Relaxed structures from a DFT study of N on Ge's site next to Sn on Ge's site in Ge (Fd-3m); at the measured lattice

They can include metastable forms, forms that only their symmetry keeps from distorting, and reference structures, such as a clean host or a free molecule. Many lattices were held, and may come from another functional. Learned potentials proposed many of the starting structures, and made any amorphous part.

A supercell with the defect (214 Ge, 1 N and 1 Sn atoms, charge +1), relaxed in r2SCAN:
216
Lattice="-16.9712 0.0001 0 -0.0001 16.9732 0 0 0 -16.9735" pbc="T T T"
Ge -16.423 0.492 -16.427
Ge -1.909 15.009 -16.424
Ge -10.608 0.703 -16.267
Ge -13.49 3.482 -16.266
Ge -7.78 3.533 -16.265
Ge -10.622 6.349 -16.268
Ge -16.268 6.363 -16.269
Ge -4.95 6.365 -16.265
Ge -13.437 9.192 -16.266
Ge -7.765 9.207 -16.267
Ge -2.12 9.192 -16.265
Ge -16.255 12.005 -16.256
Ge -10.607 12.021 -16.265
Ge -4.898 12.075 -16.267
Ge -13.419 14.84 -16.254
Ge -7.779 14.852 -16.267
Ge -4.982 0.711 -16.236
Ge -2.129 3.568 -16.234
Ge -0.737 2.044 -14.923
Ge -12.03 2.113 -14.861
Ge -14.858 4.941 -14.861
Ge -9.195 4.95 -14.855
Ge -12.022 7.776 -14.856
Ge -6.362 7.784 -14.854
Ge -0.705 7.779 -14.852
Ge -9.187 10.61 -14.855
Ge -3.527 10.619 -14.859
Ge -6.353 13.445 -14.86
Ge -0.669 13.485 -14.899
Ge -14.898 16.227 -14.9
Ge -9.193 16.266 -14.853
Ge -3.458 16.296 -14.923
Ge -6.384 2.125 -14.829
Ge -3.539 4.973 -14.828
Ge -14.84 10.599 -14.843
Ge -12.01 13.428 -14.843
Ge -13.478 0.706 -13.479
Ge -16.266 3.481 -13.493
Ge -2.121 12.062 -13.476
Ge -4.898 14.852 -13.489
Ge -7.79 0.704 -13.427
Ge -2.127 0.711 -13.421
Ge -10.616 3.531 -13.442
Ge -4.955 3.539 -13.43
Ge -13.441 6.357 -13.442
Ge -7.781 6.366 -13.439
Ge -2.119 6.375 -13.424
Ge -16.265 9.191 -13.436
Ge -10.606 9.19 -13.438
Ge -4.948 9.2 -13.44
Ge -13.431 12.017 -13.431
Ge -7.773 12.026 -13.44
Ge -16.255 14.841 -13.419
Ge -10.607 14.851 -13.435
Ge -0.706 4.919 -12.055
Ge -6.333 16.268 -12.054
Ge -14.857 2.115 -12.035
Ge -9.201 2.12 -12.02
Ge -3.542 2.129 -12.015
Ge -12.022 4.951 -12.027
Ge -6.367 4.955 -12.02
Ge -14.851 7.776 -12.025
Ge -9.192 7.78 -12.024
Ge -3.533 7.79 -12.02
Ge -12.016 10.605 -12.019
Ge -6.363 10.611 -12.025
Ge -0.703 10.635 -12.049
Ge -14.84 13.428 -12.013
Ge -9.187 13.44 -12.025
Ge -3.527 13.445 -12.033
Ge -12.048 16.264 -12.05
Ge -0.705 16.264 -12.022
Ge -16.265 0.704 -10.609
Ge -10.623 0.702 -10.624
Ge -4.949 0.704 -10.608
Ge -13.441 3.532 -10.618
Ge -7.783 3.534 -10.607
Ge -2.12 3.534 -10.608
Ge -16.268 6.35 -10.623
Ge -10.609 6.364 -10.609
Ge -4.95 6.368 -10.607
Ge -13.438 9.191 -10.605
Ge -7.779 9.194 -10.608
Ge -2.118 9.207 -10.622
Ge -16.265 12.022 -10.605
Ge -10.606 12.023 -10.605
Ge -4.948 12.026 -10.615
Ge -13.437 14.851 -10.606
Ge -7.765 14.853 -10.622
Ge -2.12 14.85 -10.607
Ge -12.016 2.122 -9.206
Ge -6.364 2.119 -9.195
Ge -0.704 2.121 -9.196
Ge -14.85 4.951 -9.201
Ge -9.191 4.953 -9.196
Ge -3.531 4.953 -9.195
Ge -12.02 7.781 -9.195
Ge -6.364 7.781 -9.195
Ge -0.703 7.787 -9.201
Ge -14.851 10.61 -9.19
Ge -9.192 10.61 -9.194
Ge -3.533 10.606 -9.204
Ge -12.022 13.441 -9.19
Ge -6.362 13.44 -9.198
Ge -0.705 13.438 -9.194
Ge -14.85 16.266 -9.195
Ge -9.198 16.266 -9.202
Ge -3.534 16.265 -9.195
Ge -13.424 0.705 -7.792
Ge -7.775 0.703 -7.776
Ge -2.119 0.704 -7.782
Ge -16.263 3.535 -7.782
Ge -10.606 3.535 -7.784
Ge -4.948 3.533 -7.777
Ge -13.438 6.367 -7.782
Ge -7.779 6.365 -7.779
Ge -2.118 6.361 -7.775
Ge -16.268 9.209 -7.764
Ge -10.609 9.194 -7.778
Ge -4.95 9.192 -7.782
Ge -13.441 12.027 -7.771
Ge -7.781 12.024 -7.78
Ge -2.119 12.01 -7.789
Ge -4.95 14.85 -7.78
Ge -16.268 14.855 -7.777
Ge -10.622 14.853 -7.764
Ge -14.824 2.128 -6.389
Ge -9.191 2.121 -6.368
Ge -3.528 2.115 -6.363
Ge -0.701 4.94 -6.355
Ge -12.015 4.957 -6.371
Ge -6.362 4.952 -6.366
Ge -14.85 7.786 -6.366
Ge -9.191 7.781 -6.367
Ge -3.531 7.781 -6.367
Ge -12.022 10.612 -6.365
Ge -6.367 10.606 -6.369
Ge -14.858 13.447 -6.355
Ge -9.196 13.441 -6.364
Ge -3.539 13.414 -6.388
Ge -6.352 16.264 -6.353
Ge -0.708 16.269 -6.363
Ge -0.706 10.64 -6.334
Ge -12.05 16.268 -6.336
Ge -16.232 0.714 -4.983
Ge -13.428 3.542 -4.956
Ge -4.956 12.016 -4.954
Ge -2.129 14.819 -4.982
Ge -10.607 0.705 -4.95
Ge -4.928 0.708 -4.929
Ge -7.775 3.533 -4.948
Ge -2.124 3.516 -4.93
Ge -16.263 6.368 -4.949
Ge -10.606 6.369 -4.95
Ge -4.948 6.362 -4.947
Ge -13.441 9.203 -4.946
Ge -7.783 9.192 -4.948
Ge -2.119 9.194 -4.949
Ge -10.616 12.027 -4.946
Ge -16.266 12.078 -4.896
Ge -13.49 14.852 -4.896
Ge -7.781 14.85 -4.948
Ge -0.607 2.143 -3.556
Ge -3.55 16.17 -3.551
Ge -12.011 2.13 -3.544
Ge -6.359 2.116 -3.53
Ge -3.527 4.949 -3.53
Ge -14.823 4.975 -3.542
Ge -9.19 4.954 -3.535
Ge -12.016 7.792 -3.536
Ge -6.364 7.781 -3.533
Ge -0.704 7.782 -3.535
Ge -14.857 10.621 -3.529
Ge -9.201 10.606 -3.534
Ge -3.542 10.601 -3.544
Ge -12.03 13.447 -3.528
Ge -6.384 13.414 -3.539
Ge -0.737 13.508 -3.458
Ge -14.917 16.296 -3.462
Ge -9.193 16.266 -3.536
Ge -13.421 0.714 -2.128
Ge -7.782 0.705 -2.119
Ge -10.607 3.536 -2.119
Ge -4.928 3.515 -2.122
Ge -16.231 3.569 -2.128
Ge -13.425 6.377 -2.119
Ge -7.775 6.361 -2.117
Ge -2.119 6.368 -2.119
Ge -16.265 9.195 -2.118
Ge -10.623 9.209 -2.116
Ge -4.949 9.193 -2.118
Ge -7.79 12.012 -2.118
Ge -2.127 12.007 -2.125
Ge -13.478 12.065 -2.12
Ge -4.982 14.821 -2.125
Ge -10.608 14.853 -2.118
Sn -1.946 0.536 -1.95
Ge -16.423 15.012 -1.907
Ge -14.917 2.048 -0.737
Ge -9.193 2.121 -0.707
Ge -12.05 4.922 -0.709
Ge -6.352 4.939 -0.705
Ge -0.708 4.949 -0.71
Ge -14.85 7.781 -0.707
Ge -9.198 7.787 -0.707
Ge -3.534 7.781 -0.706
Ge -12.048 10.635 -0.705
Ge -6.332 10.64 -0.709
Ge -0.705 10.608 -0.705
Ge -9.193 13.438 -0.707
Ge -14.897 13.485 -0.668
Ge -3.458 13.508 -0.737
Ge -12.022 16.265 -0.706
Ge -6.365 16.268 -0.709
Ge -3.55 2.137 -0.61
N -0.624 16.184 -0.625
